Relaxed point defects in BaSrO2 (R-3m)

Each is one defect in a periodic cell, named by the atoms that it adds and removes. Nearby atoms may have rearranged, and its site needn't be the most stable one. Unless it was free, the lattice is the bulk crystal's, which may come from another functional.

One interstitial Br atom (Ba12BrO24Sr12, charge -1), relaxed in r2SCAN:
49
Lattice="-7.5508 2.1797 -6.2068 -1.8877 -7.629 -6.2068 -9.4385 1.0899 6.2068" pbc="T T T"
Sr -9.454 -3.368 -9.356
O -5.894 -5.487 -7.932
O -9.534 -5.387 -7.897
O -11.363 -2.115 -7.895
O -7.481 -2.127 -7.435
Ba -9.479 -1.041 -6.268
Ba -15.156 -4.329 -6.223
Ba -7.659 -4.319 -6.172
Ba -11.368 -4.24 -6.241
Ba -5.603 -1.064 -6.128
O -17.086 -3.661 -4.761
O -3.837 -6.488 -4.68
O -13.282 -3.246 -4.555
O -7.599 -6.448 -4.525
O -9.563 -3.255 -4.514
O -5.813 -3.192 -4.495
O -11.339 0.043 -4.544
O -7.658 -0.001 -4.537
O -17.089 -1.058 -3.957
Sr -13.291 -5.532 -3.191
Sr -5.678 -5.335 -3.153
Sr -15.245 -2.112 -3.155
Sr -13.228 1.2 -3.161
Sr -9.457 1.161 -3.211
Sr -9.493 -5.425 -3.123
Sr -11.414 -2.139 -3.129
Sr -7.698 -2.135 -3.14
Sr -5.773 1.106 -3.137
Sr -4.128 -1.991 -2.907
O -11.279 2.351 -1.808
O -7.569 -4.352 -1.694
O -11.439 -4.341 -1.685
O -2.072 -1.052 -1.656
O -13.246 -1.03 -1.715
O -9.56 -1.001 -1.688
O -15.089 2.218 -1.708
O -5.889 -1.049 -1.612
Ba -13.495 -3.371 -0.363
Ba -11.357 0.314 -0.323
Ba -9.427 -3.295 -0.135
Ba -0.079 -0.024 -0.092
Ba -5.728 -3.258 0.035
Ba -3.924 0.013 0.049
Ba -7.659 0.077 -0.021
Br -11.751 -1.928 1.514
O -7.255 -1.91 1.526
O -9.524 1.138 1.627
O -13.264 1.153 1.733
Sr -9.312 -1.11 3.121

One interstitial Br atom (Ba12BrO24Sr12, charge +1), relaxed in r2SCAN:
49
Lattice="-7.5508 2.1797 -6.2068 -1.8877 -7.629 -6.2068 -9.4385 1.0899 6.2068" pbc="T T T"
Ba -9.447 -5.409 -12.341
Sr -9.402 -3.267 -9.296
O -11.346 -2.189 -7.869
O -7.541 -2.155 -7.828
O -9.347 -5.27 -7.664
O -5.465 -5.336 -7.735
Ba -9.506 -1.126 -6.259
Ba -15.127 -4.295 -6.24
Ba -11.38 -4.326 -6.169
Ba -7.478 -4.287 -6.099
O -7.646 -0.123 -4.686
O -11.518 -0.083 -4.64
O -7.571 -6.547 -4.532
O -3.894 -6.506 -4.512
O -13.229 -3.301 -4.505
O -9.447 -3.258 -4.539
O -16.872 -3.233 -4.481
O -5.646 -3.216 -4.494
Sr -12.989 -5.449 -3.064
Sr -9.412 -5.421 -3.098
Sr -5.681 -5.386 -3.081
Sr -11.376 -2.228 -3.084
Sr -3.758 -2.212 -3.068
Sr -15.057 -2.103 -3.066
Sr -7.585 -2.137 -3.065
Sr -10.221 1.018 -3.069
Sr -13.444 1.139 -3.087
Br -7.557 1.13 -3.073
Sr -4.889 1.156 -3.066
O -7.598 -4.306 -1.688
O -9.557 -1.079 -1.683
O -5.549 -1.061 -1.662
O -13.198 -1.006 -1.659
O -11.287 -4.368 -1.62
O -1.874 -1.038 -1.631
O -15.166 2.197 -1.611
O -11.477 2.264 -1.569
Ba -5.726 -3.263 -0.028
Ba -9.44 -3.246 0.024
Ba -15.054 0.006 0.015
Ba -7.542 0.002 -0.012
Ba -3.775 0.016 0.035
Ba -13.158 -3.23 0.075
Ba -11.301 -0.03 0.093
O -13.07 1.044 1.607
O -11.284 -2.192 1.738
O -7.591 -2.129 1.668
O -9.38 1.112 1.659
Sr -9.468 -1.077 3.15

One interstitial Br atom (Ba12BrO24Sr12, charge +3), loosely relaxed in r2SCAN:
49
Lattice="-7.5508 2.1797 -6.2068 -1.8877 -7.629 -6.2068 -9.4385 1.0899 6.2068" pbc="T T T"
Sr -9.458 -3.258 -9.251
O -5.701 -5.521 -7.899
O -9.482 -5.415 -7.901
O -11.362 -2.144 -7.776
O -7.524 -2.224 -7.668
Ba -11.372 -4.337 -6.279
Ba -15.062 -4.318 -6.223
Ba -3.856 -4.335 -6.217
Ba -7.571 -4.361 -6.143
Ba -13.279 -1.063 -6.11
Ba -9.462 -1.083 -6.079
Ba -5.56 -1.144 -6.036
O -7.656 -6.509 -4.568
O -3.742 -6.46 -4.552
O -7.47 0.031 -4.556
O -17.021 -3.281 -4.503
O -13.243 -3.308 -4.531
O -9.466 -3.335 -4.531
O -5.644 -3.212 -4.476
O -11.376 0.013 -4.364
Sr -13.37 1.243 -3.288
Sr -9.349 1.211 -3.272
Sr -11.334 -2.342 -3.231
Sr -5.683 -5.389 -3.119
Sr -15.168 -2.239 -3.095
Sr -7.564 -2.168 -3.084
Sr -9.406 -5.399 -3.047
Sr -5.809 1.194 -2.984
Sr -13.194 -5.331 -2.946
Sr -3.871 -2.265 -2.876
O -11.342 2.391 -1.794
O -13.47 -1.18 -1.731
O -9.373 -1.149 -1.739
O -7.591 -4.37 -1.552
O -11.345 -4.319 -1.65
O -5.697 -1.051 -1.627
O -14.976 2.192 -1.553
O -1.886 -1.109 -1.543
Ba -11.464 0.053 -1.134
Ba -7.654 0.026 -0.062
Ba -11.292 -6.471 0.025
Ba -9.481 -3.225 0.002
Ba -3.796 0.012 0.022
O -12.388 0.591 1.475
Br -10.784 -0.327 1.644
O -11.502 -2.155 1.733
O -7.731 -2.064 1.707
O -9.57 1.198 1.701
Sr -9.153 -1.263 3.624

One interstitial Br atom (Ba12BrO24Sr12, atomic moments summing to 0.9 μB), relaxed in r2SCAN:
49
Lattice="-7.5508 2.1797 -6.2068 -1.8877 -7.629 -6.2068 -9.4385 1.0899 6.2068" pbc="T T T"
Sr -9.662 -3.436 -9.31
O -5.864 -5.454 -7.969
O -9.548 -5.414 -7.899
O -11.387 -2.135 -7.907
O -7.405 -2.083 -7.547
Ba -15.127 -4.351 -6.255
Ba -9.483 -1.038 -6.293
Ba -11.39 -4.273 -6.2
Ba -7.658 -4.322 -6.194
O -17.049 -3.526 -4.811
O -3.868 -6.5 -4.678
O -7.617 -6.451 -4.57
O -13.269 -3.24 -4.567
O -9.54 -3.237 -4.57
O -11.35 0.037 -4.59
O -7.647 0.013 -4.575
O -5.796 -3.203 -4.534
O -17.187 -1.088 -3.469
Sr -13.3 -5.52 -3.192
Sr -5.734 -5.35 -3.159
Sr -9.489 1.119 -3.23
Sr -13.261 1.177 -3.199
Sr -5.771 1.154 -3.165
Sr -9.489 -5.391 -3.122
Sr -11.38 -2.163 -3.11
Sr -15.15 -2.142 -3.138
Sr -7.693 -2.127 -3.137
Sr -4.118 -1.996 -2.938
O -11.31 2.324 -1.849
O -11.385 -4.312 -1.661
O -7.614 -4.312 -1.686
O -13.238 -1.036 -1.725
O -9.548 -1.049 -1.688
O -2.043 -1.046 -1.682
O -15.078 2.239 -1.713
O -5.861 -1.023 -1.639
Ba -13.475 -3.378 -0.331
Ba -11.351 0.289 -0.349
Ba -9.363 -3.344 0.019
Ba -5.7 -3.257 0.018
Ba -3.913 0.019 0.006
Ba -7.666 0.062 -0.043
Ba -15.02 0.038 0.091
Br -11.667 -1.954 1.524
O -7.392 -2.003 1.516
O -9.521 1.154 1.636
O -13.26 1.158 1.704
Sr -9.309 -0.983 3.151
Ba -9.518 1.088 6.124

One interstitial Br atom (Ba12BrO24Sr12, charge +2, atomic moments summing to 0.9 μB), relaxed in r2SCAN:
49
Lattice="-7.5508 2.1797 -6.2068 -1.8877 -7.629 -6.2068 -9.4385 1.0899 6.2068" pbc="T T T"
Sr -9.404 -3.243 -9.287
O -11.346 -2.186 -7.87
O -7.552 -2.167 -7.829
O -9.368 -5.285 -7.688
O -5.466 -5.342 -7.736
Ba -9.507 -1.112 -6.252
Ba -1.895 -7.601 -6.179
Ba -15.127 -4.302 -6.249
Ba -11.377 -4.325 -6.16
Ba -7.483 -4.296 -6.109
O -7.624 -0.115 -4.672
O -11.522 -0.069 -4.631
O -7.563 -6.551 -4.525
O -3.875 -6.57 -4.481
O -16.908 -3.25 -4.477
O -13.241 -3.279 -4.513
O -9.438 -3.241 -4.534
O -5.645 -3.221 -4.493
Sr -12.988 -5.449 -3.076
Sr -9.411 -5.413 -3.101
Sr -5.694 -5.374 -3.074
Sr -11.377 -2.235 -3.095
Sr -7.585 -2.163 -3.075
Sr -3.747 -2.218 -3.078
Sr -15.056 -2.091 -3.059
Sr -10.228 1.029 -3.062
Sr -13.443 1.134 -3.079
Br -7.555 1.119 -3.078
Sr -4.879 1.17 -3.082
O -7.589 -4.302 -1.678
O -9.524 -1.067 -1.682
O -5.564 -1.01 -1.679
O -11.289 -4.363 -1.618
O -13.189 -1.035 -1.646
O -1.879 -1.035 -1.635
O -15.166 2.201 -1.613
O -11.483 2.271 -1.563
Ba -5.718 -3.267 -0.01
Ba -9.44 -3.248 0.025
Ba -15.055 0.005 0.005
Ba -7.546 0.012 0.023
Ba -3.775 0.017 0.03
Ba -13.163 -3.229 0.061
Ba -11.303 -0.022 0.099
O -13.062 1.041 1.61
O -11.291 -2.195 1.73
O -7.591 -2.135 1.668
O -9.377 1.11 1.663
Sr -9.467 -1.085 3.153
